Relaxed structures: P63/mmc AuSn(0001) on Pmc21 AlGaN2(100) [wurtzite (11-20)]

5 cells of AuSn(0001) on 3 of AlGaN2(100), with [1-100] along [01-1]; the film is strained by +4.9% and −2.8% in the plane and −0.4% along its normal. The learned potential PET-MAD placed the film on the substrate, for up to three pairs of terminations. DFT then relaxed up to 6 Å on each side of the interface, with the rest of the substrate held and the rest of the film rigid, and the same atoms of each slab alone.

The strained slab of P63/mmc AuSn(0001) alone (25 Au and 25 Sn atoms), relaxed in r2SCAN+rVV10:
50
Lattice="5.0877 5.4351 0 -10.1755 5.4351 0 0 0 25.6" pbc="T T F"
Sn -1.235 2.259 6.618
Sn 2.834 3.344 6.617
Sn -4.291 5.519 6.616
Sn -0.219 6.608 6.617
Sn -3.273 9.866 6.615
Au -3.634 3.085 7.806
Au 0.436 4.173 7.805
Au 4.505 5.258 7.806
Au -6.69 6.344 7.806
Au -2.619 7.432 7.806
Sn 1.072 1.709 9.258
Sn -6.05 3.882 9.257
Sn -1.98 4.97 9.257
Sn 2.09 6.057 9.258
Sn -5.034 8.23 9.257
Au -3.646 3.104 10.67
Au 0.424 4.191 10.67
Au 4.495 5.278 10.67
Au -6.698 6.364 10.67
Au -2.628 7.452 10.67
Sn -1.22 2.307 12.062
Sn 2.85 3.394 12.062
Sn -8.343 4.481 12.062
Sn -4.273 5.568 12.062
Sn -0.203 6.655 12.062
Au -3.613 3.103 13.454
Au 0.457 4.19 13.454
Au 4.527 5.277 13.454
Au -6.666 6.364 13.454
Au -2.596 7.451 13.454
Sn 1.146 1.616 14.879
Sn -5.977 3.79 14.879
Sn -1.906 4.877 14.879
Sn 2.164 5.964 14.879
Sn -4.959 8.138 14.879
Au -3.56 2.888 16.213
Au 0.511 3.975 16.213
Au 4.581 5.062 16.213
Au -6.612 6.149 16.213
Au -2.542 7.236 16.213
Sn -1.462 3.199 18.042
Sn 2.608 4.286 18.042
Sn -8.585 5.373 18.042
Sn -4.515 6.46 18.042
Sn -0.445 7.547 18.042
Au -0.825 0.81 18.938
Au -3.878 4.071 18.938
Au 0.192 5.158 18.938
Au -6.931 7.332 18.938
Au -2.861 8.419 18.938

The interface (36 Al, 25 Au, 36 Ga, 72 N and 25 Sn atoms), relaxed in r2SCAN+rVV10:
194
Lattice="5.0877 5.4351 0 -10.1755 5.4351 0 0 0 44.8" pbc="T T F"
N 0.616 0.947 6.777
N -7.017 4.485 6.777
N -1.93 4.485 6.777
N 3.158 4.485 6.777
N -4.472 6.382 6.777
N 0.616 6.382 6.777
Ga -5.208 4.695 6.956
Ga -0.12 4.695 6.956
Ga -7.752 6.171 6.957
Ga -2.664 6.171 6.957
Ga 2.424 6.171 6.957
Ga -5.208 10.13 6.956
N -1.884 1.845 8.309
Al 0.004 1.836 8.284
N -4.431 3.588 8.31
Al -2.543 3.597 8.283
N 0.656 3.588 8.31
Al 2.545 3.597 8.283
N -6.972 7.28 8.309
Al -5.084 7.271 8.284
N -1.884 7.28 8.309
Al 0.004 7.271 8.284
N -4.432 9.024 8.31
Al -2.543 9.032 8.283
N 0.579 0.953 9.886
N -7.054 4.481 9.886
Ga -5.092 4.528 9.91
N -1.966 4.481 9.886
Ga -0.004 4.528 9.91
N 3.122 4.481 9.886
Ga -7.635 6.341 9.91
Ga -2.547 6.341 9.91
Ga 2.541 6.341 9.91
N -4.509 6.388 9.886
N 0.579 6.388 9.886
Ga -5.092 9.963 9.91
N -1.894 1.85 11.459
Al -0.002 1.818 11.461
N -4.438 3.585 11.46
Al -2.546 3.617 11.461
N 0.649 3.585 11.46
Al 2.541 3.617 11.461
N -6.981 7.285 11.459
Al -5.09 7.253 11.461
N -1.894 7.285 11.459
Al -0.002 7.253 11.461
N -4.438 9.02 11.46
Al -2.546 9.052 11.461
N 0.58 0.944 13.029
N -7.051 4.491 13.029
Ga -5.09 4.52 13.029
N -1.963 4.491 13.029
Ga -0.002 4.52 13.029
N 3.124 4.491 13.029
Ga -7.634 6.35 13.029
N -4.507 6.379 13.029
Ga -2.546 6.35 13.029
N 0.58 6.379 13.029
Ga 2.542 6.35 13.029
Ga -5.09 9.955 13.029
Al 0 1.816 14.6
N -1.889 1.854 14.6
N -4.433 3.581 14.6
Al -2.544 3.619 14.6
N 0.655 3.581 14.6
Al 2.544 3.619 14.6
N -6.977 7.289 14.6
Al -5.088 7.251 14.6
N -1.889 7.289 14.6
Al 0 7.251 14.6
N -4.433 9.017 14.6
Al -2.544 9.054 14.6
N 0.58 0.944 16.17
N -7.051 4.491 16.17
Ga -5.09 4.52 16.17
N -1.963 4.491 16.17
Ga -0.002 4.52 16.17
N 3.124 4.491 16.17
Ga -7.634 6.35 16.17
N -4.507 6.379 16.17
Ga -2.546 6.35 16.17
N 0.58 6.379 16.17
Ga 2.542 6.35 16.17
Ga -5.09 9.955 16.17
Al 0 1.816 17.741
N -1.889 1.854 17.741
N -4.433 3.581 17.741
Al -2.544 3.619 17.741
N 0.655 3.581 17.741
Al 2.544 3.619 17.741
N -6.977 7.289 17.741
Al -5.088 7.251 17.741
N -1.889 7.289 17.741
Al 0 7.251 17.741
N -4.433 9.017 17.741
Al -2.544 9.054 17.741
N 0.579 0.945 19.314
N -7.05 4.503 19.287
Ga -5.091 4.525 19.296
N -1.95 4.489 19.309
Ga 0.006 4.516 19.322
N 3.122 4.496 19.324
Ga -2.538 6.343 19.312
Ga -7.638 6.354 19.304
N -4.499 6.38 19.305
N 0.584 6.373 19.318
Ga 2.541 6.354 19.318
Ga -5.096 9.959 19.314
N -4.427 3.587 20.831
Al -2.552 9.049 20.838
N -1.898 1.838 20.904
Al -0.006 1.816 20.888
Al -2.543 3.618 20.879
N 0.654 3.585 20.904
Al 2.544 3.621 20.905
N -6.976 7.296 20.861
Al -5.085 7.261 20.87
N -1.885 7.287 20.876
Al 0.009 7.258 20.893
N -4.445 9.029 20.888
N -7.042 4.516 22.354
Ga -5.085 4.539 22.407
N -1.936 4.521 22.442
Ga -7.628 6.348 22.415
N -4.487 6.384 22.428
N 0.593 0.919 22.451
Ga 0.001 4.535 22.489
N 3.126 4.464 22.524
Ga 2.528 6.32 22.484
Ga -2.544 6.357 22.458
N 0.581 6.376 22.497
Ga -5.096 9.942 22.495
N -4.41 3.618 23.861
Al -2.62 3.602 23.922
Al -2.524 9.092 23.902
Al 0.013 1.825 23.974
N -1.856 1.873 23.975
N 0.66 3.573 24.018
N -6.945 7.229 23.98
Al -5.076 7.223 23.988
N -1.875 7.348 23.979
Al -0.007 7.41 23.988
N -4.394 8.964 24.016
Al 2.535 3.526 24.079
Sn -7.148 5.735 25.652
Sn -2.264 1.306 26.031
Sn -2.091 6.767 26.066
Sn 0.143 3.93 26.159
Sn -4.711 9.307 26.174
Au 0.564 1.206 26.413
Au -2.544 4.118 26.399
Au -4.695 6.39 26.457
Au 2.835 4.126 26.587
Au 0.359 7.528 26.65
Sn -7.01 7.458 28.357
Sn -4.152 4.434 28.593
Sn -2.882 8.765 28.583
Sn -0.906 1.222 28.846
Sn 0.186 5.427 28.76
Au 2.602 4.567 29.637
Au -1.726 3.71 29.689
Au -8.65 5.785 29.714
Au -4.626 6.956 29.669
Au -0.529 7.915 29.712
Sn -3.219 1.773 31.163
Sn 0.852 2.86 31.163
Sn -6.271 5.034 31.163
Sn -2.201 6.122 31.163
Sn -5.254 9.383 31.163
Au -1.541 3.657 32.554
Au 2.529 4.744 32.554
Au -8.664 5.83 32.554
Au -4.594 6.918 32.554
Au -0.524 8.005 32.554
Sn -0.852 1.082 33.979
Sn -3.905 4.343 33.979
Sn 0.165 5.43 33.979
Sn -6.957 7.604 33.979
Sn -2.887 8.691 33.979
Au -1.488 3.441 35.313
Au 2.582 4.528 35.313
Au -8.611 5.615 35.313
Au -4.54 6.702 35.313
Au -0.47 7.789 35.313
Sn -3.461 2.666 37.142
Sn 0.609 3.753 37.142
Sn -6.514 5.927 37.142
Sn -2.443 7.014 37.142
Sn -5.496 10.275 37.142
Au 1.246 1.363 38.038
Au -5.877 3.537 38.038
Au -1.806 4.624 38.038
Au 2.264 5.711 38.038
Au -4.859 7.885 38.038

The interface (36 Al, 25 Au, 36 Ga, 72 N and 25 Sn atoms), relaxed in r2SCAN+rVV10:
194
Lattice="5.0877 5.4351 0 -10.1755 5.4351 0 0 0 44.8" pbc="T T F"
N -1.853 1.844 6.82
N -4.398 3.591 6.82
N 0.689 3.591 6.82
N -6.941 7.279 6.82
N -1.854 7.279 6.82
N -4.398 9.027 6.82
Al -0.094 1.993 7.032
Al -2.639 3.441 7.035
Al 2.449 3.441 7.035
Al -5.182 7.428 7.032
Al -0.094 7.428 7.032
Al -2.639 8.876 7.035
Ga -5.078 4.534 8.338
Ga 0.01 4.534 8.338
Ga -7.622 6.335 8.336
Ga -2.534 6.335 8.336
Ga 2.554 6.335 8.336
Ga -5.078 9.969 8.338
N 0.597 0.937 8.388
N -7.035 4.497 8.39
N -1.947 4.497 8.39
N 3.14 4.497 8.39
N -4.49 6.372 8.388
N 0.597 6.372 8.388
N -1.893 1.841 9.954
Al 0.003 1.819 9.979
N -4.438 3.593 9.954
Al -2.542 3.615 9.979
N 0.65 3.593 9.954
Al 2.546 3.615 9.979
N -6.981 7.277 9.954
Al -5.085 7.254 9.979
N -1.893 7.277 9.954
Al 0.003 7.254 9.979
N -4.438 9.028 9.954
Al -2.542 9.05 9.979
N 0.588 0.94 11.531
N -7.043 4.494 11.532
Ga -5.084 4.521 11.528
N -1.956 4.494 11.532
Ga 0.004 4.521 11.528
N 3.132 4.494 11.532
Ga -7.629 6.348 11.528
Ga -2.541 6.348 11.528
Ga 2.547 6.348 11.528
N -4.5 6.375 11.531
N 0.588 6.375 11.531
Ga -5.084 9.956 11.528
Al 0 1.816 13.097
N -1.889 1.854 13.097
N -4.433 3.581 13.097
Al -2.544 3.619 13.097
N 0.655 3.581 13.097
Al 2.544 3.619 13.097
N -6.977 7.289 13.097
Al -5.088 7.251 13.097
N -1.889 7.289 13.097
Al 0 7.251 13.097
N -4.433 9.017 13.097
Al -2.544 9.054 13.097
N 0.58 0.944 14.667
N -7.051 4.491 14.667
Ga -5.09 4.52 14.667
N -1.963 4.491 14.667
Ga -0.002 4.52 14.667
N 3.124 4.491 14.667
Ga -7.634 6.35 14.667
N -4.507 6.379 14.667
Ga -2.546 6.35 14.667
N 0.58 6.379 14.667
Ga 2.542 6.35 14.667
Ga -5.09 9.955 14.667
Al 0 1.816 16.238
N -1.889 1.854 16.238
N -4.433 3.581 16.238
Al -2.544 3.619 16.238
N 0.655 3.581 16.238
Al 2.544 3.619 16.238
N -6.977 7.289 16.238
Al -5.088 7.251 16.238
N -1.889 7.289 16.238
Al 0 7.251 16.238
N -4.433 9.017 16.238
Al -2.544 9.054 16.238
N 0.58 0.944 17.809
N -7.051 4.491 17.809
Ga -5.09 4.52 17.809
N -1.963 4.491 17.809
Ga -0.002 4.52 17.809
N 3.124 4.491 17.809
Ga -7.634 6.35 17.809
N -4.507 6.379 17.809
Ga -2.546 6.35 17.809
N 0.58 6.379 17.809
Ga 2.542 6.35 17.809
Ga -5.09 9.955 17.809
Al -0.007 1.821 19.371
N -1.898 1.853 19.381
N -4.44 3.587 19.385
Al -2.551 3.622 19.378
N 0.65 3.589 19.377
Al 2.541 3.618 19.373
N -6.982 7.286 19.388
Al -5.089 7.251 19.383
N -1.891 7.288 19.379
Al 0 7.254 19.391
N -4.435 9.018 19.374
Al -2.544 9.055 19.378
N 0.576 0.941 20.921
N -7.047 4.502 20.937
N -1.965 4.512 20.927
Ga -0.018 4.538 20.934
N 3.122 4.491 20.933
Ga -5.093 9.956 20.942
Ga -5.09 4.528 20.961
Ga -7.644 6.345 20.959
N -4.51 6.381 20.954
Ga -2.548 6.362 20.956
N 0.584 6.39 20.979
Ga 2.539 6.352 20.959
Al -0.008 1.801 22.497
N -1.889 1.897 22.511
N -4.402 3.613 22.538
N 0.623 3.576 22.498
Al 2.503 3.605 22.489
Al -2.521 3.673 22.528
Al -5.112 7.251 22.529
N -1.857 7.318 22.502
N -4.42 8.994 22.491
Al -2.526 9.062 22.511
N -7.007 7.273 22.567
Al 0.026 7.288 22.564
N 0.594 0.771 23.94
N -6.926 4.491 24.029
Ga -0.009 4.582 24.04
N 3.064 4.55 23.968
N -1.9 4.681 24.001
Ga -5.185 9.87 24.046
Ga -5.005 4.584 24.128
Ga -7.676 6.271 24.13
N -4.504 6.433 24.094
N 0.647 6.401 24.148
Ga 2.597 6.4 24.101
Ga -2.582 6.468 24.092
Au -0.478 1.753 25.601
Au 1.757 3.553 25.566
Au -3.001 3.689 25.664
Au -5.268 7.97 25.716
Au -2.186 8.49 25.692
Sn 0.305 7.306 26.17
Sn -7.465 6.015 26.997
Sn 3.869 4.765 27.105
Sn -0.358 3.644 27.405
Sn -3.299 6.813 27.421
Au 1.284 5.677 28.23
Au 0.428 1.118 28.444
Au -1.847 9.089 28.439
Au -2.779 4.374 28.455
Au -5.823 7.686 28.488
Sn -2.18 1.953 29.799
Sn 1.906 3.127 29.852
Sn -5.182 5.235 29.885
Sn -1.113 6.461 29.851
Sn -4.232 9.624 29.952
Au 0.253 1.242 31.248
Au -2.8 4.503 31.248
Au 1.27 5.59 31.248
Au -5.853 7.764 31.248
Au -1.783 8.851 31.248
Sn -4.478 2.62 32.638
Sn -0.408 3.707 32.638
Sn 3.662 4.794 32.638
Sn -7.531 5.881 32.638
Sn -3.46 6.968 32.638
Au 0.245 1.252 34.035
Au -2.808 4.513 34.035
Au 1.262 5.6 34.035
Au -5.861 7.774 34.035
Au -1.79 8.861 34.035
Sn -2.145 2.051 35.458
Sn 1.925 3.138 35.458
Sn -5.197 5.312 35.458
Sn -1.127 6.399 35.458
Sn -4.18 9.66 35.458
Au 0.255 1.234 36.892
Au -2.797 4.495 36.892
Au 1.273 5.582 36.892
Au -5.85 7.756 36.892
Au -1.78 8.843 36.892
Sn -4.471 2.599 38.039
Sn -0.4 3.686 38.039
Sn 3.67 4.773 38.039
Sn -7.523 5.86 38.039
Sn -3.453 6.947 38.039

The strained slab of P63/mmc AuSn(0001) alone (25 Au and 25 Sn atoms), relaxed in r2SCAN+rVV10:
50
Lattice="5.0877 5.4351 0 -10.1755 5.4351 0 0 0 25.6" pbc="T T F"
Sn -0.499 5.999 6.724
Au -2.434 7.87 6.859
Sn 2.131 2.372 7.15
Au -6.889 5.3 7.081
Sn -2.292 1.971 7.193
Sn -4.33 6.06 7.305
Sn -4.389 9.79 7.342
Au -4.755 3.127 7.58
Au -0.258 3.633 8.008
Au 3.229 4.791 8.037
Au -2.75 4.554 9.02
Au 0.429 1.155 9.091
Au 1.03 6.017 9.12
Au -5.777 7.785 9.051
Au -1.83 9.015 9.271
Sn 1.906 3.223 10.504
Sn -5.143 5.423 10.493
Sn -1.257 6.456 10.529
Sn -2.15 2.132 10.603
Sn -4.237 9.713 10.6
Au 0.217 1.332 11.932
Au -2.836 4.593 11.932
Au 1.234 5.68 11.932
Au -5.889 7.854 11.932
Au -1.819 8.941 11.932
Sn -4.514 2.71 13.322
Sn -0.444 3.797 13.322
Sn 3.626 4.884 13.322
Sn -7.567 5.971 13.322
Sn -3.497 7.058 13.322
Au 0.209 1.342 14.719
Au -2.844 4.603 14.719
Au 1.226 5.69 14.719
Au -5.897 7.864 14.719
Au -1.826 8.951 14.719
Sn -2.181 2.141 16.142
Sn 1.889 3.228 16.142
Sn -5.233 5.402 16.142
Sn -1.163 6.489 16.142
Sn -4.216 9.75 16.142
Au 0.219 1.325 17.576
Au -2.833 4.586 17.576
Au 1.237 5.673 17.576
Au -5.886 7.847 17.576
Au -1.816 8.934 17.576
Sn -4.507 2.69 18.723
Sn -0.436 3.777 18.723
Sn 3.634 4.864 18.723
Sn -7.559 5.951 18.723
Sn -3.489 7.038 18.723
